Relaxed point defects in PbS (Cmcm)

Each is one defect in a periodic cell, named by the atoms that it adds and removes. Nearby atoms may have rearranged, and its site needn't be the most stable one. Unless it was free, the lattice is the bulk crystal's, which may come from another functional.

One interstitial Te atom (Pb24S24Te, charge -2), loosely relaxed in r2SCAN+rVV10:
49
Lattice="0 -11.7337 0 -6.1959 -5.8668 8.5164 -6.1959 -5.8668 -8.5164" pbc="T T T"
Pb -6.243 -16.118 -7.381
S -6.167 -13.431 -7.375
Pb -4.084 -13.336 -5.368
S -8.27 -15.924 -5.295
Pb -8.256 -13.247 -5.315
S -6.139 -10.008 -5.264
Pb -6.162 -7.32 -5.238
S -4.111 -4.25 -5.241
Pb -4.198 -10.623 -3.343
Pb -8.256 -10.253 -3.267
S -8.26 -19.305 -3.157
Pb -6.07 -16.114 -3.183
S -6.213 -13.322 -3.124
S -4.515 -6.976 -3.03
Pb -8.263 -13.319 -1.172
S -10.398 -10.005 -1.154
S -6.111 -10.034 -1.168
Pb -2.083 -7.346 -1.13
Pb -10.273 -19.033 -1.011
S -8.267 -15.991 -1.042
Pb -4.112 -13.175 -0.978
Pb -6.231 -7.326 -1.042
S -4.107 -4.096 -1.023
S -2.046 -10.089 -0.757
Pb -8.248 -10.299 0.616
Pb -10.284 -16.203 1.022
Pb -2.06 -4.383 0.993
Pb -6.251 -16.177 1.061
S -10.284 -13.499 1.14
S -2.093 -13.45 1.098
Pb -4.083 -10.242 1.116
S -4.158 -7.56 1.134
S -8.252 -19.545 1.192
S -6.254 -13.484 1.168
S -8.312 -16.823 2.771
Pb -8.294 -12.516 2.766
Pb -6.267 -7.453 3.135
Pb -4.204 -13.181 3.297
S -6.25 -10.114 3.261
S -4.217 -4.14 3.303
Te -8.178 -14.588 4.77
Pb -6.051 -16.55 5.302
Pb -4.237 -10.211 5.316
Pb -8.249 -10.248 5.392
S -4.129 -7.43 5.4
S -8.247 -19.251 5.47
S -5.788 -12.739 5.543
S -6.248 -9.941 7.48
Pb -6.226 -7.314 7.591

One interstitial Te atom (Pb24S24Te), loosely relaxed in r2SCAN+rVV10:
49
Lattice="0 -11.7337 0 -6.1959 -5.8668 8.5164 -6.1959 -5.8668 -8.5164" pbc="T T T"
Pb -6.25 -16.396 -7.669
Te -6.159 -13.519 -7.506
S -6.243 -11.133 -5.956
Pb -6.183 -6.992 -5.46
S -8.299 -16.079 -5.386
S -4.103 -4.298 -5.352
Pb -8.371 -13.339 -5.28
Pb -4.005 -13.294 -5.263
S -6.17 -9.522 -4.695
S -8.265 -19.286 -3.21
Pb -6.192 -16.104 -3.246
S -6.187 -13.431 -3.167
Pb -8.33 -10.31 -3.161
S -4.109 -7.554 -3.195
Pb -4.062 -10.286 -3.128
Pb -10.272 -19.15 -1.289
S -8.215 -15.959 -1.166
Pb -2.156 -7.366 -1.232
S -4.211 -4.206 -1.19
Pb -8.229 -13.274 -1.104
Pb -4.129 -13.261 -1.099
S -10.327 -10.117 -1.115
S -6.209 -10.086 -1.065
S -2.049 -10.079 -1.087
Pb -6.221 -7.407 -1.126
Pb -10.203 -16.207 0.895
Pb -2.187 -4.47 0.858
S -8.243 -19.312 1.05
Pb -6.194 -16.167 1.006
S -6.189 -13.491 1.044
Pb -8.292 -10.268 1.028
Pb -4.146 -10.284 1.035
S -4.148 -7.597 1.045
S -10.362 -13.523 1.112
S -2.016 -13.531 1.094
Pb -8.294 -13.304 3.135
Pb -4.084 -13.316 3.128
S -6.199 -10.095 3.147
Pb -6.197 -7.413 3.103
S -8.274 -15.993 3.165
S -4.113 -4.27 3.154
Pb -6.204 -16.188 5.232
Pb -8.266 -10.317 5.224
Pb -4.128 -10.342 5.233
S -6.201 -13.504 5.285
S -8.215 -19.371 5.372
S -4.144 -7.649 5.353
S -6.183 -10.17 7.398
Pb -6.165 -7.513 7.384

One interstitial Te atom (Pb24S24Te, charge +2, atomic moments summing to 1.3 μB), loosely relaxed in r2SCAN+rVV10:
49
Lattice="0 -11.7337 0 -6.1959 -5.8668 8.5164 -6.1959 -5.8668 -8.5164" pbc="T T T"
Pb -6.165 -16.095 -7.445
S -6.181 -13.394 -7.435
Pb -8.249 -13.213 -5.381
Pb -4.158 -13.215 -5.379
S -6.231 -9.998 -5.383
S -4.14 -4.183 -5.395
S -8.263 -15.898 -5.334
Pb -6.255 -7.283 -5.346
Pb -4.414 -10.063 -3.347
S -8.253 -19.282 -3.211
Pb -6.218 -16.086 -3.229
S -6.165 -13.391 -3.175
Pb -8.252 -10.243 -3.196
S -4.086 -7.445 -3.178
Te -2.069 -11.717 -2.157
Pb -10.308 -19.082 -1.073
S -8.269 -15.895 -1.105
Pb -8.268 -13.202 -1.112
S -6.169 -10.063 -1.138
S -10.352 -10.049 -1.139
Pb -6.172 -7.357 -1.064
S -4.08 -4.268 -1.148
Pb -2.014 -7.076 -1
Pb -4.416 -13.38 -0.933
S -2.095 -9.685 -0.742
S -8.26 -19.282 1.021
Pb -10.281 -16.156 1.033
Pb -6.292 -16.144 1.038
Pb -2.077 -4.275 1.028
S -10.288 -13.442 1.069
S -6.235 -13.43 1.094
S -2.059 -13.361 1.107
Pb -8.265 -10.234 1.079
Pb -4.15 -10.234 1.107
S -4.126 -7.53 1.086
S -8.274 -15.952 3.089
S -6.195 -10.051 3.116
Pb -6.168 -7.35 3.1
S -4.097 -4.151 3.111
Pb -8.252 -13.301 3.188
Pb -4.045 -13.168 3.17
S -8.228 -7.892 4.948
Pb -5.908 -15.948 5.148
Pb -8.314 -10.503 5.213
S -6.241 -13.324 5.344
Pb -4.153 -10.218 5.282
S -4.159 -7.512 5.341
S -6.243 -10.139 7.375
Pb -5.923 -7.524 7.559

One interstitial Te atom (Pb24S24Te, charge +4), loosely relaxed in r2SCAN+rVV10:
49
Lattice="0 -11.7337 0 -6.1959 -5.8668 8.5164 -6.1959 -5.8668 -8.5164" pbc="T T T"
S -6.104 -13.328 -7.363
Pb -6.127 -16.037 -7.347
Pb -3.964 -13.268 -5.421
S -6.227 -10.005 -5.369
S -8.272 -15.834 -5.281
Pb -8.266 -13.139 -5.299
Pb -6.16 -7.312 -5.329
S -4.085 -4.187 -5.326
Pb -4.83 -10.87 -3.284
S -8.256 -19.131 -3.176
Pb -6.232 -16.062 -3.203
S -6.188 -13.309 -3.173
Pb -8.262 -10.036 -3.209
S -3.843 -7.766 -3.161
Pb -10.363 -19.087 -1.062
S -8.258 -15.824 -1.139
Pb -8.246 -13.127 -1.099
S -6.2 -10.072 -1.102
S -10.294 -10.041 -1.071
Pb -6.126 -7.388 -1.071
S -4.093 -4.214 -1.072
Pb -4.077 -13.291 -1.012
S -2.065 -9.834 -0.669
Pb -2.051 -7.075 -0.643
S -8.247 -19.262 0.922
Pb -10.375 -16.064 0.947
Pb -6.186 -16.122 0.968
S -10.42 -13.364 1
S -6.121 -13.409 1.017
Pb -8.24 -10.206 1.047
S -4.201 -7.495 1.148
Pb -2.09 -4.254 1.085
S -2.075 -13.296 1.236
Pb -4.171 -10.219 1.168
S -8.276 -15.808 2.847
Pb -8.267 -13.063 2.793
Pb -6.285 -7.438 3.149
Pb -4.188 -13.199 3.195
S -6.238 -10.087 3.182
S -4.136 -4.157 3.171
S -8.266 -19.253 5.325
Pb -5.5 -16.713 5.321
S -6.485 -13.653 5.336
Pb -8.269 -10.251 5.31
Pb -4.087 -10.201 5.331
S -4.138 -7.44 5.329
Te -8.273 -15.332 5.388
S -6.265 -10.057 7.431
Pb -6.313 -7.4 7.521

One interstitial Te atom (Pb24S24Te, charge +1, atomic moments summing to 0.7 μB), loosely relaxed in r2SCAN+rVV10:
49
Lattice="0 -11.7337 0 -6.1959 -5.8668 8.5164 -6.1959 -5.8668 -8.5164" pbc="T T T"
Pb -6.276 -16.336 -7.646
Te -6.161 -13.445 -7.544
S -6.131 -11.031 -5.97
Pb -6.199 -6.99 -5.507
S -8.282 -16.005 -5.372
S -4.108 -4.298 -5.357
Pb -8.416 -13.308 -5.265
Pb -3.984 -13.312 -5.252
S -6.191 -9.509 -4.67
Pb -6.178 -16.1 -3.258
S -8.263 -19.348 -3.214
S -6.178 -13.425 -3.166
S -4.13 -7.597 -3.209
Pb -8.384 -10.348 -3.101
Pb -4.042 -10.326 -3.096
Pb -10.271 -19.183 -1.302
Pb -2.167 -7.381 -1.264
S -8.188 -15.953 -1.172
S -4.189 -4.22 -1.167
Pb -8.204 -13.272 -1.095
Pb -4.14 -13.273 -1.088
S -10.347 -10.138 -1.112
S -6.207 -10.107 -1.058
S -2.06 -10.091 -1.096
Pb -6.21 -7.424 -1.126
Pb -10.152 -16.197 0.835
Pb -2.19 -4.457 0.858
Pb -6.185 -16.181 1.017
Pb -8.283 -10.281 1.05
Pb -4.16 -10.293 1.038
S -4.136 -7.601 1.046
S -8.257 -19.325 1.052
S -10.37 -13.542 1.122
S -6.188 -13.497 1.054
S -2.017 -13.525 1.095
S -8.297 -16.008 3.145
Pb -8.294 -13.318 3.128
Pb -4.111 -13.32 3.125
Pb -6.206 -7.421 3.096
S -6.197 -10.106 3.15
S -4.106 -4.274 3.158
Pb -6.214 -16.199 5.21
Pb -8.248 -10.313 5.234
Pb -4.156 -10.328 5.24
S -6.198 -13.51 5.284
S -8.216 -19.361 5.36
S -4.145 -7.638 5.358
S -6.184 -10.145 7.393
Pb -6.177 -7.483 7.393

One interstitial Te atom (Pb24S24Te, charge +3, atomic moments summing to 0.7 μB), loosely relaxed in r2SCAN+rVV10:
49
Lattice="0 -11.7337 0 -6.1959 -5.8668 8.5164 -6.1959 -5.8668 -8.5164" pbc="T T T"
S -6.194 -13.321 -7.421
Pb -6.121 -16.027 -7.326
S -6.259 -9.937 -5.364
S -8.3 -15.88 -5.326
Pb -8.259 -13.174 -5.309
Pb -4.113 -13.119 -5.327
Pb -6.208 -7.212 -5.28
S -4.105 -4.084 -5.282
S -8.292 -19.153 -3.185
Pb -6.204 -15.988 -3.185
S -6.216 -13.294 -3.184
Pb -4.593 -10.273 -3.226
Pb -8.094 -10.039 -3.214
S -4.15 -7.591 -3.201
S -8.305 -15.881 -1.113
Pb -8.264 -13.189 -1.086
S -6.25 -9.979 -1.071
Pb -6.189 -7.266 -1.078
S -4.125 -4.102 -1.099
Pb -10.347 -19.088 -0.971
Pb -4.188 -13.143 -1.041
S -10.267 -10.012 -0.917
Pb -2.165 -7.208 -0.871
S -2.03 -9.953 -0.713
Pb -10.44 -16.032 0.918
S -8.295 -19.265 1.037
Pb -6.21 -16.092 0.962
S -6.213 -13.39 1.043
S -10.416 -13.347 1.026
Pb -2.084 -4.318 1
S -2.124 -13.357 1.11
Pb -8.249 -10.23 1.131
S -4.187 -7.513 1.086
Pb -4.199 -10.208 1.195
S -8.31 -15.879 2.843
Pb -8.412 -13.145 3.019
S -4.096 -4.189 3.031
Pb -4.196 -13.264 3.119
Pb -6.312 -7.441 3.14
S -6.227 -10.085 3.223
S -8.283 -19.164 5.322
S -6.433 -13.728 5.307
Pb -4.053 -10.403 5.309
Pb -8.321 -10.172 5.332
S -4.075 -7.701 5.285
Te -7.714 -15.792 5.35
Pb -5.017 -5.198 5.352
S -6.247 -10.039 7.371
Pb -6.353 -7.388 7.561

One interstitial Te atom (Pb24S24Te, charge +4), relaxed in HSE06:
49
Lattice="0 -11.7337 0 -6.1959 -5.8668 8.5164 -6.1959 -5.8668 -8.5164" pbc="T T T"
S -6.103 -13.333 -7.365
Pb -6.129 -16.019 -7.339
Pb -3.96 -13.275 -5.416
S -6.233 -10.01 -5.375
S -8.272 -15.825 -5.27
Pb -8.268 -13.15 -5.298
Pb -6.178 -7.334 -5.336
S -4.082 -4.178 -5.325
Pb -4.846 -10.861 -3.284
S -8.256 -19.14 -3.17
Pb -6.23 -16.038 -3.198
S -6.192 -13.302 -3.166
Pb -8.262 -10.03 -3.21
S -3.831 -7.794 -3.16
S -8.258 -15.815 -1.154
Pb -10.348 -19.106 -1.058
Pb -8.253 -13.136 -1.097
S -6.21 -10.072 -1.101
S -10.278 -10.042 -1.066
Pb -6.135 -7.405 -1.071
S -4.09 -4.211 -1.076
Pb -4.073 -13.306 -1.024
S -2.067 -9.808 -0.678
Pb -2.047 -7.088 -0.64
S -8.245 -19.277 0.917
Pb -10.372 -16.043 0.946
Pb -6.188 -16.103 0.965
S -10.43 -13.368 1.007
S -6.115 -13.415 1.021
Pb -8.239 -10.203 1.065
S -4.198 -7.505 1.141
Pb -2.09 -4.26 1.075
S -2.076 -13.323 1.238
Pb -4.165 -10.204 1.175
S -8.275 -15.778 2.845
Pb -8.269 -13.072 2.785
Pb -4.174 -13.214 3.189
S -6.239 -10.078 3.18
Pb -6.283 -7.443 3.157
S -4.133 -4.158 3.169
S -8.264 -19.26 5.325
Pb -5.491 -16.7 5.327
S -6.499 -13.692 5.335
Pb -8.268 -10.229 5.314
Pb -4.091 -10.172 5.331
S -4.137 -7.433 5.33
Te -8.28 -15.31 5.383
S -6.268 -10.053 7.43
Pb -6.313 -7.412 7.51

One interstitial Te atom (Pb24S24Te, charge +3, atomic moments summing to 0.7 μB), relaxed in HSE06:
49
Lattice="0 -11.7337 0 -6.1959 -5.8668 8.5164 -6.1959 -5.8668 -8.5164" pbc="T T T"
S -6.194 -13.332 -7.422
Pb -6.129 -16.015 -7.32
S -6.258 -9.932 -5.358
S -8.303 -15.877 -5.319
Pb -8.255 -13.192 -5.314
Pb -4.116 -13.138 -5.321
Pb -6.214 -7.222 -5.278
S -4.103 -4.084 -5.281
S -8.288 -19.163 -3.179
Pb -6.195 -15.98 -3.182
S -6.218 -13.307 -3.182
Pb -4.584 -10.25 -3.227
Pb -8.082 -10.037 -3.211
S -4.149 -7.602 -3.199
S -8.306 -15.879 -1.124
Pb -8.262 -13.202 -1.086
Pb -4.185 -13.16 -1.058
S -6.255 -9.968 -1.08
Pb -6.192 -7.269 -1.085
S -4.12 -4.104 -1.105
Pb -10.35 -19.103 -0.97
S -10.263 -10.011 -0.909
Pb -2.18 -7.216 -0.863
S -2.024 -9.932 -0.73
Pb -10.429 -16.021 0.916
S -8.296 -19.275 1.037
Pb -6.213 -16.074 0.962
S -10.419 -13.358 1.033
S -6.204 -13.392 1.042
Pb -2.087 -4.311 1.002
S -2.124 -13.374 1.112
Pb -8.254 -10.216 1.143
S -4.189 -7.523 1.081
Pb -4.191 -10.196 1.206
S -8.301 -15.855 2.85
Pb -8.42 -13.154 3.008
S -4.1 -4.187 3.03
Pb -4.193 -13.274 3.117
Pb -6.319 -7.445 3.137
S -6.225 -10.074 3.216
S -8.273 -19.16 5.319
S -6.462 -13.754 5.311
Pb -4.056 -10.379 5.313
Pb -8.323 -10.14 5.335
S -4.07 -7.695 5.28
Te -7.719 -15.78 5.351
Pb -5.002 -5.2 5.355
S -6.248 -10.038 7.377
Pb -6.357 -7.402 7.557

One interstitial Te atom (Pb24S24Te, charge +2, atomic moments summing to 1.4 μB), relaxed in HSE06:
49
Lattice="0 -11.7337 0 -6.1959 -5.8668 8.5164 -6.1959 -5.8668 -8.5164" pbc="T T T"
Pb -6.162 -16.08 -7.429
S -6.194 -13.4 -7.447
Pb -8.256 -13.229 -5.394
Pb -4.16 -13.231 -5.397
S -6.223 -9.99 -5.376
S -4.131 -4.177 -5.383
S -8.263 -15.893 -5.328
Pb -6.257 -7.297 -5.345
Pb -4.415 -10.053 -3.344
S -8.254 -19.286 -3.209
Pb -6.221 -16.082 -3.226
S -6.167 -13.403 -3.17
Pb -8.252 -10.226 -3.193
S -4.087 -7.454 -3.174
Te -2.068 -11.721 -2.157
S -4.084 -4.261 -1.15
Pb -10.303 -19.093 -1.078
S -8.27 -15.891 -1.106
Pb -8.27 -13.216 -1.114
S -6.166 -10.053 -1.144
S -10.353 -10.04 -1.144
Pb -6.173 -7.364 -1.071
Pb -2.018 -7.087 -1.021
Pb -4.418 -13.388 -0.941
S -2.096 -9.69 -0.735
S -8.259 -19.286 1.013
Pb -10.272 -16.145 1.038
Pb -6.297 -16.134 1.042
Pb -2.078 -4.271 1.018
S -10.3 -13.453 1.06
S -6.226 -13.439 1.086
S -2.058 -13.373 1.117
Pb -8.263 -10.217 1.091
Pb -4.157 -10.211 1.125
S -4.118 -7.531 1.074
S -8.272 -15.943 3.084
S -6.206 -10.049 3.127
Pb -6.164 -7.371 3.083
S -4.103 -4.14 3.116
Pb -8.252 -13.31 3.195
Pb -4.038 -13.178 3.17
S -8.227 -7.89 4.939
Pb -5.905 -15.931 5.152
Pb -8.311 -10.491 5.234
Pb -4.152 -10.212 5.284
S -4.161 -7.525 5.346
S -6.24 -13.324 5.351
S -6.24 -10.127 7.377
Pb -5.919 -7.527 7.552

One interstitial Te atom (Pb24S24Te, charge +1, atomic moments summing to 0.7 μB), relaxed in HSE06:
49
Lattice="0 -11.7337 0 -6.1959 -5.8668 8.5164 -6.1959 -5.8668 -8.5164" pbc="T T T"
Pb -6.283 -16.299 -7.636
Te -6.159 -13.424 -7.536
S -6.121 -11.007 -5.955
Pb -6.206 -6.989 -5.527
S -8.278 -15.999 -5.373
S -4.112 -4.286 -5.358
Pb -8.408 -13.318 -5.277
Pb -3.99 -13.315 -5.259
S -6.188 -9.505 -4.645
Pb -6.175 -16.094 -3.27
S -8.253 -19.379 -3.211
S -6.175 -13.433 -3.165
S -4.139 -7.627 -3.212
Pb -8.405 -10.341 -3.083
Pb -4.032 -10.318 -3.077
Pb -10.283 -19.196 -1.304
Pb -2.165 -7.393 -1.269
S -8.184 -15.95 -1.173
S -4.186 -4.219 -1.17
Pb -8.191 -13.288 -1.112
Pb -4.15 -13.287 -1.102
S -10.357 -10.128 -1.104
S -6.205 -10.106 -1.053
S -2.051 -10.078 -1.084
Pb -6.209 -7.445 -1.124
Pb -10.147 -16.194 0.826
Pb -2.187 -4.461 0.842
Pb -6.185 -16.168 1.017
Pb -4.16 -10.273 1.044
S -8.259 -19.323 1.059
S -10.376 -13.55 1.129
S -6.189 -13.508 1.055
S -2.014 -13.534 1.092
Pb -8.288 -10.264 1.054
S -4.136 -7.599 1.054
S -8.291 -16.011 3.142
Pb -8.303 -13.341 3.126
Pb -4.106 -13.342 3.121
Pb -6.209 -7.425 3.094
S -6.196 -10.092 3.153
S -4.11 -4.277 3.154
Pb -6.214 -16.185 5.206
Pb -8.251 -10.299 5.228
Pb -4.152 -10.306 5.236
S -6.203 -13.516 5.279
S -8.221 -19.37 5.366
S -4.137 -7.639 5.359
S -6.18 -10.147 7.39
Pb -6.176 -7.498 7.388

One interstitial Te atom (Pb24S24Te), relaxed in HSE06:
49
Lattice="0 -11.7337 0 -6.1959 -5.8668 8.5164 -6.1959 -5.8668 -8.5164" pbc="T T T"
Pb -6.249 -16.364 -7.672
Te -6.157 -13.501 -7.493
S -6.254 -11.083 -5.936
Pb -6.196 -6.993 -5.486
S -8.299 -16.074 -5.388
S -4.106 -4.284 -5.358
Pb -8.358 -13.349 -5.289
Pb -4.017 -13.3 -5.273
S -6.152 -9.511 -4.661
Pb -6.193 -16.104 -3.252
S -8.261 -19.302 -3.206
S -6.184 -13.443 -3.165
S -4.113 -7.572 -3.191
Pb -8.337 -10.288 -3.149
Pb -4.045 -10.272 -3.112
Pb -10.287 -19.166 -1.292
S -8.215 -15.959 -1.168
Pb -2.146 -7.381 -1.241
S -4.215 -4.209 -1.195
Pb -8.223 -13.293 -1.117
Pb -4.14 -13.283 -1.113
S -10.329 -10.106 -1.11
S -6.208 -10.08 -1.064
S -2.039 -10.072 -1.075
Pb -6.22 -7.423 -1.125
Pb -2.186 -4.48 0.85
Pb -10.209 -16.209 0.888
Pb -6.197 -16.148 1.005
S -6.191 -13.495 1.044
Pb -8.292 -10.255 1.032
Pb -4.145 -10.274 1.044
S -4.147 -7.602 1.049
S -8.244 -19.314 1.056
S -10.369 -13.531 1.123
S -2.008 -13.546 1.095
Pb -8.302 -13.326 3.129
Pb -4.079 -13.334 3.12
Pb -6.198 -7.422 3.099
S -4.122 -4.265 3.148
S -8.269 -15.991 3.166
S -6.197 -10.085 3.151
Pb -6.199 -16.174 5.224
Pb -8.271 -10.304 5.217
Pb -4.125 -10.327 5.231
S -6.203 -13.511 5.281
S -8.218 -19.38 5.377
S -4.138 -7.658 5.357
S -6.18 -10.173 7.399
Pb -6.167 -7.531 7.377

One interstitial Te atom (Pb24S24Te, charge -2), relaxed in HSE06:
49
Lattice="0 -11.7337 0 -6.1959 -5.8668 8.5164 -6.1959 -5.8668 -8.5164" pbc="T T T"
Pb -6.255 -16.108 -7.385
S -6.165 -13.443 -7.373
Pb -4.086 -13.346 -5.37
S -8.27 -15.913 -5.302
Pb -8.259 -13.254 -5.32
S -6.135 -9.996 -5.262
Pb -6.154 -7.323 -5.229
S -4.122 -4.256 -5.231
Pb -4.195 -10.612 -3.355
Pb -8.245 -10.241 -3.269
S -8.258 -19.314 -3.156
Pb -6.064 -16.105 -3.185
S -6.211 -13.331 -3.118
S -4.504 -7.005 -3.034
Pb -8.268 -13.324 -1.18
S -10.379 -10.006 -1.152
S -6.126 -10.033 -1.165
Pb -6.225 -7.332 -1.057
Pb -2.082 -7.349 -1.144
Pb -10.275 -19.041 -1.025
S -8.267 -15.98 -1.031
Pb -4.111 -13.191 -0.988
S -4.105 -4.1 -1.027
S -2.045 -10.054 -0.769
Pb -8.247 -10.287 0.62
Pb -10.271 -16.191 1.031
Pb -2.056 -4.36 0.97
Pb -6.276 -16.159 1.073
S -10.285 -13.499 1.146
S -2.092 -13.452 1.09
Pb -4.073 -10.23 1.109
S -4.164 -7.569 1.14
S -8.254 -19.538 1.207
S -6.262 -13.481 1.186
S -8.32 -16.824 2.786
Pb -8.298 -12.533 2.781
Pb -6.271 -7.465 3.133
Pb -4.211 -13.189 3.305
S -6.245 -10.116 3.275
S -4.216 -4.132 3.308
Te -8.166 -14.597 4.785
Pb -6.025 -16.551 5.293
Pb -4.247 -10.204 5.313
Pb -8.255 -10.242 5.385
S -4.133 -7.431 5.404
S -8.253 -19.257 5.481
S -5.788 -12.758 5.541
S -6.25 -9.939 7.466
Pb -6.235 -7.325 7.58
